Relaxed structures: Fm-3m HfN(100) on P-421m BaS3(001)

5 cells of HfN(100) on 1 of BaS3(001), with [031] along [100]; the film is strained by −3.8% and −3.8% in the plane and +1.3% along its normal. The learned potential PET-MAD placed the film on the substrate, for up to three pairs of terminations. DFT then relaxed up to 6 Å on each side of the interface, with the rest of the substrate held and the rest of the film rigid, and the same atoms of each slab alone.

The interface (10 Ba, 30 Hf, 30 N and 30 S atoms), relaxed in r2SCAN+rVV10:
100
Lattice="6.8689 0 0 0 6.8689 0 0 0 48" pbc="T T F"
S 5.651 2.229 6.708
S 1.2 4.654 6.721
S 6.857 3.437 7.885
Ba 6.864 0.014 8.575
Ba 3.431 3.442 8.573
S 3.437 0.001 9.444
S 2.197 1.24 10.547
S 4.675 5.627 10.543
S 5.623 2.189 10.809
S 1.236 4.675 10.805
S 6.867 3.432 11.924
Ba 0 0 12.784
Ba 3.434 3.434 12.784
S 3.434 0 13.648
S 2.204 1.231 14.771
S 4.665 5.638 14.771
S 5.638 2.204 14.961
S 1.231 4.665 14.961
S 0 3.434 16.084
Ba 0 0 16.948
Ba 3.434 3.434 16.948
S 3.434 0 17.812
S 2.204 1.231 18.934
S 4.665 5.638 18.934
S 5.638 2.204 19.125
S 1.231 4.665 19.125
S 0 3.434 20.248
Ba 0 0 21.112
Ba 3.434 3.434 21.112
S 3.431 0.027 21.994
S 4.667 5.659 23.122
S 2.223 1.251 23.154
S 1.265 4.695 23.178
S 5.616 2.205 23.32
S 0.043 3.475 24.333
Ba 3.438 3.567 25.317
Ba 0.068 6.76 25.277
S 1.212 2.08 27.122
S 2.402 5.792 27.173
S 5.66 4.879 27.449
Hf 1.82 0.583 29.112
Hf 0.421 3.32 29.149
Hf 3.221 4.757 29.332
Hf 5.972 6.007 29.725
N 6.657 1.262 29.792
N 2.505 2.657 29.798
N 1.158 5.349 29.847
N 3.856 6.755 29.834
Hf 4.564 1.939 29.904
N 5.256 3.941 29.982
N 4.57 1.923 32.018
Hf 2.476 2.634 32.045
N 3.202 4.667 32.038
Hf 1.159 5.36 32.038
N 5.947 6.062 31.996
N 1.832 0.557 32.068
Hf 6.68 1.246 32.066
N 0.448 3.311 32.087
Hf 5.27 3.995 32.108
Hf 3.851 6.715 32.085
Hf 4.568 1.931 34.316
Hf 5.953 6.054 34.327
Hf 1.824 0.56 34.358
N 6.638 1.249 34.42
N 2.509 2.623 34.415
Hf 0.46 3.309 34.366
N 5.261 3.996 34.444
Hf 3.191 4.685 34.358
N 1.141 5.367 34.413
N 3.883 6.742 34.421
N 1.826 0.563 36.686
Hf 6.634 1.25 36.686
N 4.574 1.937 36.686
Hf 2.513 2.624 36.686
N 0.452 3.311 36.686
Hf 5.261 3.998 36.686
N 3.2 4.684 36.686
Hf 1.139 5.371 36.686
N 5.947 6.058 36.686
Hf 3.887 6.745 36.686
Hf 1.827 0.563 38.969
N 6.636 1.25 38.972
Hf 4.575 1.936 38.969
N 2.515 2.624 38.972
Hf 0.453 3.31 38.969
N 5.263 3.997 38.972
Hf 3.201 4.684 38.969
N 1.141 5.371 38.972
Hf 5.948 6.058 38.969
N 3.889 6.745 38.972
Hf 6.639 1.251 41.152
Hf 2.517 2.625 41.152
Hf 5.265 3.999 41.152
Hf 1.144 5.372 41.152
Hf 3.891 6.746 41.152
N 1.831 0.564 41.397
N 4.579 1.938 41.397
N 0.457 3.312 41.397
N 3.205 4.686 41.397
N 5.952 6.059 41.397

The strained slab of Fm-3m HfN(100) alone (30 Hf and 30 N atoms), relaxed in r2SCAN+rVV10:
60
Lattice="6.8689 0 0 0 6.8689 0 0 0 25.6" pbc="T T F"
N 0.623 0.767 6.966
N 3.371 2.14 6.967
N 6.118 3.514 6.966
N 1.997 4.888 6.966
N 4.745 6.262 6.967
Hf 2.684 0.08 7.168
Hf 5.432 1.454 7.168
Hf 1.31 2.827 7.168
Hf 4.058 4.201 7.168
Hf 6.805 5.575 7.168
N 2.684 0.08 9.347
N 5.432 1.454 9.347
N 1.31 2.827 9.347
N 4.058 4.201 9.347
N 6.805 5.575 9.347
Hf 0.623 0.767 9.357
Hf 3.371 2.141 9.357
Hf 6.118 3.514 9.357
Hf 1.997 4.888 9.357
Hf 4.745 6.262 9.357
Hf 2.684 0.08 11.633
Hf 5.432 1.454 11.633
Hf 1.311 2.828 11.633
Hf 4.058 4.201 11.633
Hf 6.806 5.575 11.633
N 0.624 0.767 11.655
N 3.371 2.141 11.655
N 6.119 3.514 11.655
N 1.997 4.888 11.655
N 4.745 6.262 11.655
N 2.684 0.08 13.939
Hf 0.624 0.767 13.939
N 5.432 1.454 13.939
Hf 3.371 2.141 13.939
N 1.311 2.828 13.939
Hf 6.119 3.515 13.939
N 4.058 4.202 13.939
Hf 1.997 4.888 13.939
N 6.806 5.575 13.939
Hf 4.745 6.262 13.939
Hf 2.685 0.08 16.223
N 0.626 0.767 16.226
Hf 5.433 1.454 16.223
N 3.373 2.141 16.226
Hf 1.312 2.827 16.223
N 6.121 3.514 16.226
Hf 4.059 4.201 16.223
N 2 4.888 16.226
Hf 6.807 5.575 16.223
N 4.747 6.262 16.226
Hf 0.628 0.768 18.405
Hf 3.376 2.142 18.405
Hf 6.123 3.516 18.405
Hf 2.002 4.89 18.405
Hf 4.75 6.263 18.405
N 2.689 0.082 18.65
N 5.437 1.455 18.65
N 1.315 2.829 18.65
N 4.063 4.203 18.65
N 6.811 5.577 18.65
